Relaxed structures from a DFT study of B at the Σ3 (110) twist grain boundary in bcc Mo

They can include metastable forms and reference structures, such as a clean host or a free molecule. Learned potentials proposed many of the starting structures, and made any amorphous part.

A slab (BMo156), relaxed in r2SCAN with the first 24 atoms held:
157
Lattice="7.7178 5.4573 0 -7.7178 5.4573 0 0 0 39.62" pbc="T T F"
Mo 1.286 2.173 17.513
Mo -3.873 4.019 17.513
Mo 3.845 4.019 17.513
Mo -6.432 4.901 17.513
Mo 1.286 4.902 17.513
Mo -3.873 6.747 17.513
Mo 3.845 6.748 17.513
Mo 1.286 7.63 17.513
Mo -1.294 3.096 17.575
Mo -1.294 5.824 17.575
Mo 6.424 5.825 17.575
Mo -1.294 8.553 17.575
Mo 2.565 3.096 19.814
Mo -5.153 5.824 19.814
Mo 2.565 5.825 19.814
Mo 2.565 8.553 19.814
Mo -0.017 2.171 19.882
Mo -2.57 4.021 19.882
Mo 5.148 4.021 19.882
Mo -0.017 4.9 19.882
Mo -2.57 6.75 19.882
Mo 5.148 6.75 19.882
Mo -0.017 7.628 19.882
Mo -0.017 10.357 19.882
Mo 0.326 0.836 5.842
Mo 2.599 3.08 6.444
Mo 5.147 4.886 6.439
Mo -2.609 2.166 6.5
Mo 0.003 4.032 6.507
Mo -2.527 4.877 6.499
Mo -5.043 5.785 6.47
Mo 2.57 5.801 6.479
Mo 0.012 6.691 6.47
Mo -2.567 7.624 6.501
Mo 2.577 8.517 6.463
Mo -0.01 9.363 6.477
B -0.542 2.026 7.206
Mo 1.274 2.173 8.556
Mo -3.884 3.998 8.639
Mo 3.859 3.996 8.594
Mo -6.439 4.909 8.584
Mo 1.29 4.9 8.619
Mo -1.283 5.839 8.64
Mo 6.433 5.829 8.565
Mo -3.85 6.72 8.627
Mo 3.86 6.721 8.611
Mo 1.294 7.626 8.613
Mo -1.284 8.534 8.623
Mo -1.361 3.186 8.781
Mo -0.007 1.275 10.849
Mo 2.571 3.089 10.846
Mo 5.144 4.909 10.845
Mo -5.161 5.827 10.845
Mo -0.007 9.465 10.84
Mo -2.589 2.171 10.883
Mo 0.004 4.01 10.884
Mo -2.594 4.937 10.893
Mo 2.572 5.815 10.863
Mo -0.001 6.733 10.865
Mo -2.578 7.645 10.858
Mo 2.562 8.553 10.855
Mo 1.279 2.179 13.088
Mo -1.295 3.096 13.101
Mo -3.868 4.01 13.093
Mo 3.857 4.005 13.095
Mo -6.441 4.912 13.081
Mo 1.284 4.907 13.091
Mo -1.293 5.827 13.104
Mo 6.429 5.819 13.093
Mo -3.871 6.744 13.094
Mo 3.853 6.73 13.089
Mo 1.275 7.644 13.09
Mo -1.292 8.555 13.092
Mo -0.008 1.278 15.312
Mo -2.578 2.182 15.317
Mo 2.566 3.096 15.303
Mo -0.008 4.007 15.319
Mo -2.579 4.914 15.316
Mo 5.139 4.911 15.312
Mo -5.153 5.824 15.306
Mo 2.565 5.827 15.304
Mo -0.008 6.736 15.315
Mo -2.577 7.64 15.319
Mo 2.565 8.554 15.303
Mo -0.009 9.466 15.317
Mo 1.281 1.28 22.077
Mo -1.294 3.096 22.09
Mo 1.281 4.008 22.078
Mo -3.868 4.913 22.077
Mo 3.849 4.913 22.077
Mo -1.294 5.825 22.09
Mo 6.424 5.825 22.089
Mo 1.281 6.737 22.078
Mo -3.868 7.642 22.078
Mo 3.849 7.641 22.077
Mo -1.294 8.554 22.089
Mo 1.281 9.465 22.077
Mo -0.006 2.184 24.305
Mo 2.565 3.096 24.299
Mo -2.581 4.008 24.305
Mo 5.136 4.009 24.305
Mo -0.006 4.913 24.305
Mo -5.152 5.825 24.299
Mo 2.565 5.825 24.299
Mo -2.582 6.737 24.305
Mo 5.136 6.737 24.305
Mo -0.006 7.641 24.305
Mo 2.565 8.554 24.299
Mo -0.006 10.37 24.305
Mo 1.28 1.276 26.534
Mo -1.294 3.096 26.534
Mo 1.28 4.005 26.534
Mo -3.868 4.916 26.534
Mo 3.85 4.916 26.534
Mo -1.294 5.825 26.534
Mo 6.424 5.825 26.534
Mo 1.28 6.734 26.534
Mo -3.868 7.645 26.534
Mo 3.85 7.645 26.534
Mo -1.294 8.554 26.534
Mo 1.28 9.462 26.534
Mo -0.008 2.186 28.764
Mo 2.565 3.096 28.762
Mo -2.58 4.006 28.764
Mo 5.138 4.006 28.764
Mo -0.008 4.915 28.764
Mo -5.153 5.825 28.762
Mo 2.565 5.825 28.762
Mo -2.58 6.735 28.764
Mo 5.138 6.735 28.764
Mo -0.008 7.644 28.764
Mo 2.565 8.554 28.762
Mo -0.008 10.372 28.764
Mo 1.279 1.277 31.006
Mo -1.294 3.096 31.005
Mo 1.279 4.006 31.006
Mo -3.866 4.915 31.006
Mo 3.851 4.915 31.006
Mo -1.294 5.825 31.005
Mo 6.424 5.825 31.005
Mo 1.279 6.735 31.006
Mo -3.866 7.644 31.006
Mo 3.851 7.644 31.006
Mo -1.294 8.554 31.005
Mo 1.279 9.463 31.006
Mo -0.007 2.186 33.132
Mo 2.565 3.096 33.133
Mo -2.58 4.007 33.132
Mo 5.138 4.007 33.132
Mo -0.007 4.915 33.132
Mo -5.153 5.825 33.133
Mo 2.565 5.825 33.133
Mo -2.58 6.735 33.132
Mo 5.138 6.735 33.132
Mo -0.007 7.643 33.132
Mo 2.565 8.554 33.133
Mo -0.007 10.372 33.132

A slab (Mo156), relaxed in r2SCAN with the first 24 atoms held:
156
Lattice="7.7178 5.4573 0 -7.7178 5.4573 0 0 0 39.62" pbc="T T F"
Mo 1.286 2.173 17.513
Mo -3.873 4.019 17.513
Mo 3.845 4.019 17.513
Mo -6.432 4.901 17.513
Mo 1.286 4.902 17.513
Mo -3.873 6.747 17.513
Mo 3.845 6.748 17.513
Mo 1.286 7.63 17.513
Mo -1.294 3.096 17.575
Mo -1.294 5.824 17.575
Mo 6.424 5.825 17.575
Mo -1.294 8.553 17.575
Mo 2.565 3.096 19.814
Mo -5.153 5.824 19.814
Mo 2.565 5.825 19.814
Mo 2.565 8.553 19.814
Mo -0.017 2.171 19.882
Mo -2.57 4.021 19.882
Mo 5.148 4.021 19.882
Mo -0.017 4.9 19.882
Mo -2.57 6.75 19.882
Mo 5.148 6.75 19.882
Mo -0.017 7.628 19.882
Mo -0.017 10.357 19.882
Mo -0.008 1.278 6.497
Mo -2.58 2.185 6.497
Mo 2.565 3.096 6.497
Mo -0.008 4.007 6.497
Mo -2.58 4.914 6.497
Mo 5.138 4.914 6.497
Mo -5.153 5.825 6.497
Mo 2.565 5.825 6.497
Mo -0.008 6.736 6.497
Mo -2.58 7.642 6.497
Mo 2.565 8.553 6.497
Mo -0.008 9.464 6.497
Mo 1.278 2.186 8.616
Mo -1.294 3.096 8.618
Mo -3.866 4.006 8.616
Mo 3.851 4.006 8.616
Mo -6.439 4.915 8.616
Mo 1.278 4.915 8.616
Mo -1.294 5.825 8.618
Mo 6.424 5.825 8.618
Mo -3.866 6.734 8.616
Mo 3.851 6.734 8.616
Mo 1.278 7.644 8.616
Mo -1.294 8.553 8.618
Mo -0.009 1.277 10.856
Mo -2.579 2.187 10.856
Mo 2.565 3.096 10.856
Mo -0.009 4.005 10.856
Mo -2.579 4.915 10.856
Mo 5.139 4.915 10.856
Mo -5.153 5.825 10.856
Mo 2.565 5.825 10.856
Mo -0.009 6.734 10.856
Mo -2.579 7.644 10.856
Mo 2.565 8.553 10.856
Mo -0.009 9.463 10.856
Mo 1.277 2.183 13.089
Mo -1.294 3.096 13.095
Mo -3.865 4.008 13.089
Mo 3.853 4.008 13.089
Mo -6.441 4.912 13.089
Mo 1.277 4.912 13.089
Mo -1.294 5.825 13.095
Mo 6.424 5.825 13.095
Mo -3.865 6.737 13.089
Mo 3.853 6.737 13.089
Mo 1.277 7.641 13.089
Mo -1.294 8.553 13.095
Mo -0.009 1.279 15.315
Mo -2.578 2.184 15.315
Mo 2.565 3.096 15.304
Mo -0.009 4.008 15.315
Mo -2.578 4.913 15.315
Mo 5.139 4.913 15.315
Mo -5.152 5.825 15.304
Mo 2.565 5.825 15.303
Mo -0.009 6.736 15.315
Mo -2.578 7.641 15.315
Mo 2.565 8.553 15.303
Mo -0.009 9.465 15.315
Mo 1.281 1.28 22.079
Mo -1.294 3.096 22.09
Mo 1.281 4.009 22.079
Mo -3.868 4.913 22.079
Mo 3.849 4.913 22.079
Mo -1.294 5.825 22.09
Mo 6.424 5.825 22.09
Mo 1.281 6.737 22.079
Mo -3.868 7.642 22.079
Mo 3.849 7.642 22.079
Mo -1.294 8.554 22.091
Mo 1.281 9.466 22.079
Mo -0.006 2.185 24.307
Mo 2.565 3.097 24.301
Mo -2.582 4.009 24.307
Mo 5.136 4.009 24.307
Mo -0.006 4.913 24.307
Mo -5.153 5.826 24.301
Mo 2.565 5.826 24.301
Mo -2.582 6.738 24.307
Mo 5.136 6.738 24.307
Mo -0.006 7.642 24.307
Mo 2.565 8.554 24.301
Mo -0.006 10.371 24.307
Mo 1.28 1.277 26.538
Mo -1.294 3.097 26.538
Mo 1.28 4.006 26.537
Mo -3.868 4.917 26.538
Mo 3.85 4.917 26.537
Mo -1.294 5.826 26.538
Mo 6.424 5.826 26.538
Mo 1.28 6.735 26.538
Mo -3.868 7.646 26.537
Mo 3.85 7.646 26.537
Mo -1.294 8.555 26.538
Mo 1.28 9.463 26.537
Mo -0.008 2.188 28.768
Mo 2.565 3.098 28.767
Mo -2.58 4.008 28.768
Mo 5.138 4.008 28.768
Mo -0.008 4.916 28.768
Mo -5.153 5.826 28.767
Mo 2.565 5.826 28.767
Mo -2.58 6.736 28.768
Mo 5.138 6.736 28.768
Mo -0.008 7.645 28.768
Mo 2.565 8.555 28.767
Mo -0.008 10.374 28.768
Mo 1.279 1.279 31.011
Mo -1.294 3.098 31.011
Mo 1.279 4.008 31.011
Mo -3.866 4.917 31.012
Mo 3.851 4.917 31.011
Mo -1.294 5.827 31.011
Mo 6.424 5.827 31.01
Mo 1.279 6.736 31.011
Mo -3.866 7.646 31.011
Mo 3.851 7.646 31.011
Mo -1.294 8.555 31.01
Mo 1.279 9.465 31.011
Mo -0.008 2.187 33.136
Mo 2.565 3.098 33.138
Mo -2.58 4.009 33.138
Mo 5.137 4.009 33.137
Mo -0.008 4.916 33.138
Mo -5.153 5.827 33.137
Mo 2.565 5.826 33.137
Mo -2.58 6.738 33.138
Mo 5.137 6.737 33.138
Mo -0.008 7.646 33.137
Mo 2.565 8.556 33.139
Mo -0.008 10.374 33.138
